Relaxed structures: Pm-3m YB6(110) on I-42d AgGaS2(101)

3 cells of YB6(110) on 2 of AgGaS2(101), with [1-10] along [010]; the film is strained by −0.8% and −3.7% in the plane and +0.9% along its normal. The learned potential PET-MAD placed the film on the substrate, for up to three pairs of terminations. DFT then relaxed up to 6 Å on each side of the interface, with the rest of the substrate held and the rest of the film rigid, and the same atoms of each slab alone.

The interface (20 Ag, 72 B, 20 Ga, 40 S and 12 Y atoms), relaxed in r2SCAN+rVV10:
164
Lattice="5.7346 0 0 0 11.8003 0 0 0 50.4" pbc="T T F"
S 4.384 3.413 7.378
S 1.516 9.313 7.378
S 1.589 1.16 8.174
S 4.456 7.06 8.174
Ga 5.394 5.062 8.389
Ga 2.527 10.963 8.389
Ga 2.873 2.864 8.943
Ga 0.005 8.764 8.943
S 1.555 4.713 9.504
S 4.422 10.613 9.504
Ag 0.126 0.816 10.213
Ag 2.994 6.716 10.213
S 4.058 2.475 10.883
S 1.191 8.375 10.883
Ag 5.728 4.291 11.476
Ag 2.861 10.191 11.476
S 1.434 0.329 12.33
S 4.301 6.229 12.33
Ga 2.867 2.046 12.767
Ga 0 7.947 12.767
S 1.651 3.87 13.394
S 4.518 9.77 13.394
Ga 2.867 5.693 14.02
Ga 0 11.593 14.02
S 4.301 1.511 14.457
S 1.434 7.411 14.457
Ag 0 3.44 15.273
Ag 2.867 9.34 15.273
S 4.084 5.263 15.9
S 1.216 11.163 15.9
Ag 2.867 1.186 16.526
Ag 0 7.087 16.526
S 1.434 3.115 17.342
S 4.301 9.015 17.342
Ga 2.867 4.833 17.779
Ga 0 10.733 17.779
S 4.518 0.756 18.405
S 1.651 6.657 18.405
Ga 0 2.58 19.032
Ga 2.867 8.48 19.032
S 4.301 4.298 19.469
S 1.434 10.198 19.469
Ag 2.867 0.326 20.285
Ag 0 6.227 20.285
S 1.216 2.15 20.911
S 4.084 8.05 20.911
Ag 2.867 3.973 21.538
Ag 0 9.873 21.538
S 4.301 0.002 22.354
S 1.434 5.902 22.354
Ga 0 1.72 22.791
Ga 2.867 7.62 22.791
S 4.518 3.543 23.417
S 1.651 9.443 23.417
Ga 0 5.367 24.044
Ga 2.867 11.267 24.044
S 1.434 1.184 24.481
S 4.301 7.085 24.481
Ag 2.867 3.113 25.297
Ag 0 9.014 25.297
S 1.216 4.937 25.923
S 4.084 10.837 25.923
Ag 0.047 0.825 26.573
Ag 2.908 6.732 26.594
S 4.313 2.766 27.297
S 1.454 8.684 27.374
Ga 5.716 4.5 27.773
Ga 2.929 10.367 27.831
S 1.67 0.368 28.456
S 4.501 6.313 28.521
Ga 2.92 2.192 28.998
Ga 0.021 8.19 29.096
S 1.453 3.909 29.396
S 4.428 10.004 29.528
Ag 3.049 5.713 30.558
Ag 0.543 0.053 30.719
S 4.364 1.801 30.738
S 1.085 7.344 30.878
Ag 5.399 4.198 31.184
Ag 2.906 10.522 31.63
B 3.527 1.038 32.218
B 1.767 8.382 32.283
B 1.973 0.738 32.452
B 3.51 4.675 32.523
B 2.01 4.678 32.585
B 3.299 8.528 32.623
B 0.705 0.744 33.487
B 4.66 0.779 33.467
B 0.72 4.704 33.546
B 0.646 8.634 33.502
B 4.733 4.692 33.557
B 4.62 8.595 33.551
Y 2.661 2.705 34.285
B 5.564 1.942 34.379
B 5.583 3.511 34.447
Y 2.725 6.603 34.378
B 5.558 7.444 34.433
B 5.529 9.811 34.387
B 5.498 11.382 34.363
B 5.58 5.872 34.452
Y 2.631 10.579 34.62
B 0.647 0.743 35.287
B 4.651 0.778 35.256
B 0.715 4.691 35.325
B 4.727 4.684 35.341
B 0.68 8.647 35.289
B 4.684 8.626 35.311
B 1.783 0.762 36.478
B 3.542 0.776 36.456
B 1.837 4.699 36.488
B 3.575 4.696 36.494
B 1.81 8.639 36.472
B 3.561 8.631 36.49
B 2.676 1.948 37.342
Y 5.542 2.748 37.276
Y 5.562 6.653 37.312
B 2.681 7.456 37.348
Y 5.502 10.61 37.258
B 2.69 3.519 37.36
B 2.693 5.885 37.355
B 2.682 9.819 37.356
B 2.684 11.389 37.351
B 1.814 0.768 38.226
B 3.553 0.772 38.229
B 1.814 4.701 38.226
B 3.553 4.705 38.229
B 1.814 8.635 38.226
B 3.553 8.639 38.229
B 0.695 0.767 39.39
B 4.676 0.768 39.387
B 0.695 4.7 39.39
B 4.676 4.702 39.387
B 0.695 8.634 39.39
B 4.676 8.635 39.387
B 5.552 1.947 40.242
B 5.551 3.522 40.24
B 5.552 5.88 40.242
B 5.551 7.455 40.24
B 5.552 9.813 40.242
B 5.551 11.388 40.24
Y 2.697 2.734 40.409
Y 2.697 6.667 40.409
Y 2.697 10.601 40.409
B 0.712 0.768 41.139
B 4.653 0.768 41.137
B 0.712 4.701 41.139
B 4.653 4.701 41.137
B 0.712 8.635 41.139
B 4.653 8.634 41.137
B 1.768 0.768 42.4
B 3.597 0.768 42.397
B 1.768 4.701 42.4
B 3.597 4.701 42.397
B 1.768 8.634 42.4
B 3.597 8.635 42.397
Y 5.539 2.736 42.731
Y 5.539 6.67 42.731
Y 5.539 10.603 42.731
B 2.688 1.968 43.082
B 2.681 3.501 43.08
B 2.688 5.902 43.082
B 2.681 7.435 43.08
B 2.688 9.835 43.082
B 2.681 11.368 43.08

The strained slab of Pm-3m YB6(110) alone (72 B and 12 Y atoms), relaxed in r2SCAN+rVV10:
84
Lattice="5.7346 0 0 0 11.8003 0 0 0 24" pbc="T T F"
B 1.946 0.798 6.729
B 3.426 0.798 6.73
B 1.946 4.731 6.729
B 3.426 4.731 6.73
B 1.946 8.665 6.729
B 3.426 8.665 6.73
B 0.679 0.798 7.674
B 4.692 0.798 7.675
B 0.679 4.731 7.674
B 4.692 4.731 7.675
B 0.679 8.665 7.674
B 4.692 8.665 7.675
Y 2.685 2.765 8.372
Y 2.685 6.699 8.372
Y 2.686 10.632 8.372
B 5.554 1.979 8.58
B 5.553 3.55 8.58
B 5.554 5.913 8.58
B 5.553 7.483 8.58
B 5.553 9.846 8.58
B 5.553 11.417 8.58
B 0.686 0.798 9.454
B 4.687 0.798 9.455
B 0.686 4.731 9.454
B 4.687 4.731 9.455
B 0.686 8.665 9.454
B 4.687 8.665 9.455
B 1.817 0.797 10.632
B 3.556 0.797 10.634
B 1.817 4.731 10.632
B 3.556 4.731 10.634
B 1.817 8.664 10.632
B 3.556 8.664 10.634
Y 5.559 2.765 11.428
Y 5.56 6.699 11.429
Y 5.557 10.632 11.429
B 2.686 1.978 11.505
B 2.687 3.55 11.505
B 2.686 5.911 11.505
B 2.687 7.483 11.505
B 2.686 9.845 11.505
B 2.687 11.416 11.505
B 1.815 0.795 12.376
B 3.554 0.799 12.379
B 1.815 4.728 12.376
B 3.554 4.732 12.379
B 1.815 8.662 12.376
B 3.554 8.666 12.379
B 0.696 0.794 13.54
B 4.678 0.795 13.537
B 0.696 4.727 13.54
B 4.678 4.729 13.537
B 0.696 8.661 13.54
B 4.678 8.662 13.537
B 5.553 1.974 14.391
B 5.552 3.549 14.39
B 5.553 5.907 14.391
B 5.552 7.482 14.39
B 5.553 9.84 14.391
B 5.552 11.415 14.39
Y 2.699 2.761 14.558
Y 2.699 6.694 14.558
Y 2.699 10.627 14.558
B 0.714 0.795 15.289
B 4.655 0.795 15.287
B 0.714 4.728 15.289
B 4.655 4.728 15.287
B 0.714 8.662 15.289
B 4.655 8.662 15.287
B 1.769 0.795 16.55
B 3.598 0.795 16.547
B 1.769 4.728 16.55
B 3.598 4.728 16.547
B 1.769 8.662 16.55
B 3.598 8.662 16.547
Y 5.54 2.763 16.881
Y 5.54 6.697 16.881
Y 5.54 10.63 16.881
B 2.69 1.995 17.232
B 2.682 3.528 17.23
B 2.69 5.928 17.232
B 2.682 7.462 17.23
B 2.69 9.862 17.232
B 2.682 11.395 17.23

The interface (20 Ag, 72 B, 20 Ga, 40 S and 12 Y atoms), relaxed in r2SCAN+rVV10:
164
Lattice="5.7346 0 0 0 11.8003 0 0 0 50.4" pbc="T T F"
S 0.87 5.686 7.28
S 3.737 11.586 7.28
Ag 2.686 4.28 7.74
Ag 5.554 10.181 7.74
Ag 5.454 1.109 8.524
Ag 2.586 7.009 8.524
S 4.417 3.369 9.054
S 1.55 9.27 9.054
Ga 0.081 5.209 9.318
Ga 2.948 11.109 9.318
S 1.679 1.091 10.044
S 4.546 6.991 10.044
Ga 2.863 2.936 10.697
Ga 5.731 8.836 10.697
S 1.426 4.65 11.114
S 4.293 10.55 11.114
Ag 0.019 0.664 11.919
Ag 2.886 6.564 11.919
S 4.084 2.476 12.561
S 1.216 8.376 12.561
Ag 0 4.3 13.188
Ag 2.867 10.2 13.188
S 1.434 0.329 14.004
S 4.301 6.229 14.004
Ga 2.867 2.046 14.441
Ga 0 7.947 14.441
S 1.651 3.87 15.067
S 4.518 9.77 15.067
Ga 2.867 5.693 15.694
Ga 0 11.593 15.694
S 4.301 1.511 16.131
S 1.434 7.411 16.131
Ag 0 3.44 16.947
Ag 2.867 9.34 16.947
S 4.084 5.263 17.573
S 1.216 11.163 17.573
Ag 2.867 1.186 18.2
Ag 0 7.087 18.2
S 1.434 3.115 19.016
S 4.301 9.015 19.016
Ga 2.867 4.833 19.453
Ga 0 10.733 19.453
S 4.518 0.756 20.079
S 1.651 6.657 20.079
Ga 0 2.58 20.706
Ga 2.867 8.48 20.706
S 4.301 4.298 21.142
S 1.434 10.198 21.142
Ag 2.867 0.326 21.959
Ag 0 6.227 21.959
S 1.216 2.15 22.585
S 4.084 8.05 22.585
Ag 2.867 3.973 23.212
Ag 0 9.873 23.212
S 4.301 0.002 24.028
S 1.434 5.902 24.028
Ga 0 1.72 24.465
Ga 2.867 7.62 24.465
S 4.518 3.543 25.091
S 1.651 9.443 25.091
Ga 0 5.367 25.718
Ga 2.867 11.267 25.718
S 1.555 1.285 26.084
S 4.167 6.951 26.26
Ag 0.082 8.7 26.97
Ag 2.856 3.327 27.07
S 4.355 10.784 27.343
S 1.067 4.989 27.72
Ag 0.138 0.874 28.08
Ag 2.996 6.384 28.738
S 4.304 2.551 29.016
S 1.637 8.597 28.965
Ga 3.12 10.295 29.093
Ga 5.584 4.356 29.581
S 1.695 0.124 29.869
S 4.452 5.936 30.712
Ga 2.971 1.91 30.752
Ga 1.022 9.674 30.925
S 4.511 10.015 30.927
S 1.491 3.737 31.063
B 2.132 4.894 32.442
B 3.733 5.24 32.351
B 3.714 9.291 32.459
B 2.126 9.243 32.581
B 3.675 1.283 32.67
B 2.214 1.211 32.871
B 4.938 1.25 33.638
B 0.945 5.126 33.615
B 4.89 5.196 33.575
B 0.876 1.225 33.702
B 0.933 9.139 33.698
B 4.883 9.124 33.653
Y 2.862 7.202 34.042
Y 2.944 11.081 34.436
Y 2.951 3.243 34.467
B 0.002 4.007 34.511
B 0.065 6.355 34.453
B 0.036 7.928 34.489
B 5.722 0.059 34.585
B 0.013 2.432 34.569
B 0.005 10.281 34.578
B 4.885 1.256 35.446
B 0.884 5.182 35.4
B 4.889 5.216 35.379
B 4.865 9.066 35.421
B 0.872 1.249 35.455
B 0.843 9.085 35.468
B 2.014 1.235 36.613
B 3.745 1.238 36.608
B 2.01 5.177 36.594
B 3.756 5.194 36.583
B 1.996 9.082 36.619
B 3.729 9.073 36.592
B 2.884 0.048 37.475
B 2.884 2.417 37.482
Y 0.025 3.207 37.471
B 2.895 3.991 37.457
B 2.877 6.346 37.484
Y 0.006 7.134 37.489
B 2.877 7.913 37.492
B 2.881 10.274 37.468
Y 0.013 11.055 37.486
B 2.013 1.229 38.346
B 3.752 1.233 38.349
B 2.013 5.162 38.346
B 3.752 5.166 38.349
B 2.013 9.096 38.346
B 3.752 9.1 38.349
B 0.894 1.228 39.51
B 4.875 1.229 39.507
B 0.894 5.161 39.51
B 4.875 5.163 39.507
B 0.894 9.095 39.51
B 4.875 9.096 39.507
B 0.015 0.049 40.359
B 0.016 2.408 40.361
B 0.015 3.982 40.359
B 0.016 6.341 40.361
B 0.015 7.916 40.359
B 0.016 10.274 40.361
Y 2.896 3.195 40.528
Y 2.896 7.128 40.528
Y 2.896 11.062 40.528
B 0.911 1.229 41.259
B 4.852 1.229 41.257
B 0.911 5.162 41.259
B 4.852 5.162 41.257
B 0.911 9.096 41.259
B 4.852 9.095 41.257
B 1.967 1.229 42.52
B 3.795 1.229 42.516
B 1.967 5.162 42.52
B 3.795 5.162 42.516
B 1.967 9.096 42.52
B 3.795 9.096 42.516
Y 0.003 3.197 42.851
Y 0.003 7.13 42.851
Y 0.003 11.064 42.851
B 2.88 0.029 43.2
B 2.887 2.429 43.202
B 2.88 3.962 43.2
B 2.887 6.362 43.202
B 2.88 7.896 43.2
B 2.887 10.296 43.202

The interface (20 Ag, 72 B, 20 Ga, 40 S and 12 Y atoms), relaxed in r2SCAN+rVV10:
164
Lattice="5.7346 0 0 0 11.8003 0 0 0 50.4" pbc="T T F"
S 4.384 3.413 7.166
S 1.516 9.313 7.166
S 1.589 1.16 7.962
S 4.456 7.06 7.962
Ga 5.394 5.062 8.177
Ga 2.527 10.963 8.177
Ga 2.873 2.864 8.732
Ga 0.005 8.764 8.732
S 1.555 4.713 9.292
S 4.422 10.613 9.292
Ag 0.126 0.816 10.001
Ag 2.994 6.716 10.001
S 4.058 2.475 10.671
S 1.191 8.375 10.671
Ag 5.728 4.291 11.265
Ag 2.861 10.191 11.265
S 1.434 0.329 12.119
S 4.301 6.229 12.119
Ga 2.867 2.046 12.556
Ga 0 7.947 12.556
S 1.651 3.87 13.182
S 4.518 9.77 13.182
Ga 2.867 5.693 13.809
Ga 0 11.593 13.809
S 4.301 1.511 14.245
S 1.434 7.411 14.245
Ag 0 3.44 15.062
Ag 2.867 9.34 15.062
S 4.084 5.263 15.688
S 1.216 11.163 15.688
Ag 2.867 1.186 16.315
Ag 0 7.087 16.315
S 1.434 3.115 17.131
S 4.301 9.015 17.131
Ga 2.867 4.833 17.568
Ga 0 10.733 17.568
S 4.518 0.756 18.194
S 1.651 6.657 18.194
Ga 0 2.58 18.82
Ga 2.867 8.48 18.82
S 4.301 4.298 19.257
S 1.434 10.198 19.257
Ag 2.867 0.326 20.073
Ag 0 6.227 20.073
S 1.216 2.15 20.7
S 4.084 8.05 20.7
Ag 2.867 3.973 21.326
Ag 0 9.873 21.326
S 4.301 0.002 22.143
S 1.434 5.902 22.143
Ga 0 1.72 22.579
Ga 2.867 7.62 22.579
S 4.518 3.543 23.206
S 1.651 9.443 23.206
Ga 0 5.367 23.832
Ga 2.867 11.267 23.832
S 1.434 1.184 24.269
S 4.301 7.085 24.269
Ag 2.867 3.113 25.085
Ag 0 9.014 25.085
S 1.216 4.937 25.712
S 4.084 10.837 25.712
Ag 0.101 0.744 26.336
Ag 3.006 6.653 26.426
S 4.407 2.684 27.084
S 1.445 8.59 27.119
Ga 5.699 4.51 27.555
Ga 2.877 10.306 27.579
S 1.651 0.326 28.253
S 4.453 6.189 28.435
Ga 2.998 2.097 28.765
Ga 5.72 8.051 28.816
S 1.736 4.013 28.96
S 4.4 9.905 29.258
Ag 0.478 11.669 30.468
S 1.278 7.645 30.632
Ag 0.307 3.002 30.665
S 3.998 1.622 30.756
Ag 2.667 9.784 31.016
Ag 2.289 5.3 31.078
B 1.022 10.687 32.521
B 0.953 8.073 32.627
B 1.026 3.943 32.697
B 1.026 0.486 32.755
B 1.082 2.343 32.776
Y 4.03 7.295 33.03
Y 4.056 11.433 32.992
Y 3.896 3.277 33.079
B 0.928 6.545 33.083
B 0.145 9.424 33.232
B 1.95 9.373 33.248
B 0.106 5.175 33.367
B 1.941 5.231 33.381
B 0.193 1.426 33.811
B 1.969 1.395 33.752
B 3.013 9.319 34.601
B 4.87 9.33 34.627
B 3.019 5.28 34.699
B 4.817 5.259 34.712
B 3.076 1.407 34.883
B 4.807 1.427 34.927
Y 1.108 11.195 35.292
B 3.931 6.515 35.525
B 3.94 8.111 35.478
Y 1.066 3.334 35.553
B 3.931 10.449 35.554
B 3.935 0.213 35.727
B 3.898 4.161 35.684
B 3.906 2.594 35.778
Y 1.045 7.304 35.847
B 3.041 9.259 36.407
B 4.804 9.26 36.423
B 3.029 5.389 36.468
B 4.796 5.373 36.477
B 3.053 1.383 36.605
B 4.758 1.395 36.636
B 0.182 1.415 37.729
B 1.901 1.408 37.711
B 0.17 5.352 37.684
B 1.926 5.359 37.679
B 0.172 9.288 37.66
B 1.935 9.287 37.653
B 1.053 0.237 38.565
B 1.053 2.6 38.567
B 1.053 4.17 38.565
B 1.053 6.534 38.567
B 1.053 8.104 38.565
B 1.053 10.467 38.567
Y 3.926 3.392 38.741
Y 3.926 7.325 38.741
Y 3.926 11.259 38.741
B 0.185 1.42 39.44
B 1.921 1.419 39.439
B 0.185 5.353 39.44
B 1.921 5.353 39.439
B 0.185 9.286 39.44
B 1.921 9.286 39.439
B 3.062 1.42 40.59
B 4.782 1.42 40.594
B 3.062 5.354 40.59
B 4.782 5.353 40.594
B 3.062 9.287 40.59
B 4.782 9.287 40.594
B 3.92 0.242 41.466
B 3.92 2.598 41.469
B 3.92 4.175 41.466
B 3.92 6.532 41.469
B 3.92 8.109 41.466
B 3.92 10.465 41.469
Y 1.046 3.386 41.636
Y 1.046 7.319 41.636
Y 1.046 11.253 41.636
B 3.074 1.419 42.39
B 4.764 1.42 42.391
B 3.074 5.352 42.39
B 4.764 5.354 42.391
B 3.074 9.286 42.39
B 4.764 9.287 42.391
B 0.318 1.421 43.308
B 1.786 1.42 43.305
B 0.318 5.354 43.308
B 1.786 5.353 43.305
B 0.318 9.288 43.308
B 1.786 9.287 43.305

The strained slab of Pm-3m YB6(110) alone (72 B and 12 Y atoms), relaxed in r2SCAN+rVV10:
84
Lattice="5.7346 0 0 0 11.8003 0 0 0 24" pbc="T T F"
B 1.045 0.607 6.463
B 1.042 2.244 6.464
B 1.048 3.836 6.812
B 1.042 10.815 6.812
B 1.047 6.544 7.067
B 1.044 8.106 7.067
Y 3.918 3.342 7.25
Y 3.909 7.326 7.158
Y 3.908 11.309 7.25
B 0.147 5.154 7.475
B 1.948 5.153 7.472
B 0.142 9.497 7.472
B 1.943 9.498 7.473
B 0.198 1.425 7.786
B 1.892 1.425 7.784
B 2.994 5.277 8.809
B 4.833 5.277 8.811
B 2.991 9.374 8.811
B 4.83 9.374 8.81
B 3.019 1.426 8.934
B 4.804 1.425 8.935
B 3.912 6.525 9.618
B 3.911 8.127 9.619
Y 1.041 7.325 9.745
B 3.911 0.245 9.816
B 3.912 2.606 9.815
Y 1.039 3.356 9.813
B 3.913 4.177 9.768
B 3.911 10.474 9.767
Y 1.043 11.296 9.815
B 3.039 5.388 10.584
B 4.783 5.388 10.586
B 3.039 9.264 10.585
B 4.782 9.264 10.585
B 3.051 1.426 10.68
B 4.77 1.425 10.681
B 0.175 1.426 11.815
B 1.913 1.426 11.814
B 0.167 5.373 11.783
B 1.92 5.373 11.782
B 0.167 9.279 11.783
B 1.92 9.279 11.782
B 1.044 0.243 12.669
B 1.044 2.607 12.671
B 1.044 4.177 12.669
B 1.044 6.54 12.671
B 1.044 8.11 12.669
B 1.044 10.474 12.671
Y 3.918 3.399 12.844
Y 3.918 7.332 12.844
Y 3.918 11.265 12.844
B 0.177 1.426 13.544
B 1.912 1.426 13.542
B 0.177 5.36 13.544
B 1.912 5.359 13.542
B 0.177 9.293 13.544
B 1.912 9.293 13.542
B 3.054 1.427 14.694
B 4.773 1.427 14.697
B 3.054 5.36 14.694
B 4.773 5.36 14.697
B 3.054 9.294 14.694
B 4.773 9.293 14.697
B 3.911 0.249 15.57
B 3.911 2.605 15.573
B 3.911 4.182 15.57
B 3.911 6.538 15.573
B 3.911 8.115 15.57
B 3.911 10.472 15.573
Y 1.037 3.392 15.74
Y 1.037 7.326 15.74
Y 1.037 11.259 15.74
B 3.065 1.426 16.494
B 4.755 1.427 16.495
B 3.065 5.359 16.494
B 4.755 5.36 16.495
B 3.065 9.293 16.494
B 4.755 9.294 16.495
B 0.309 1.427 17.411
B 1.777 1.426 17.409
B 0.309 5.361 17.411
B 1.777 5.36 17.409
B 0.309 9.294 17.411
B 1.777 9.293 17.409
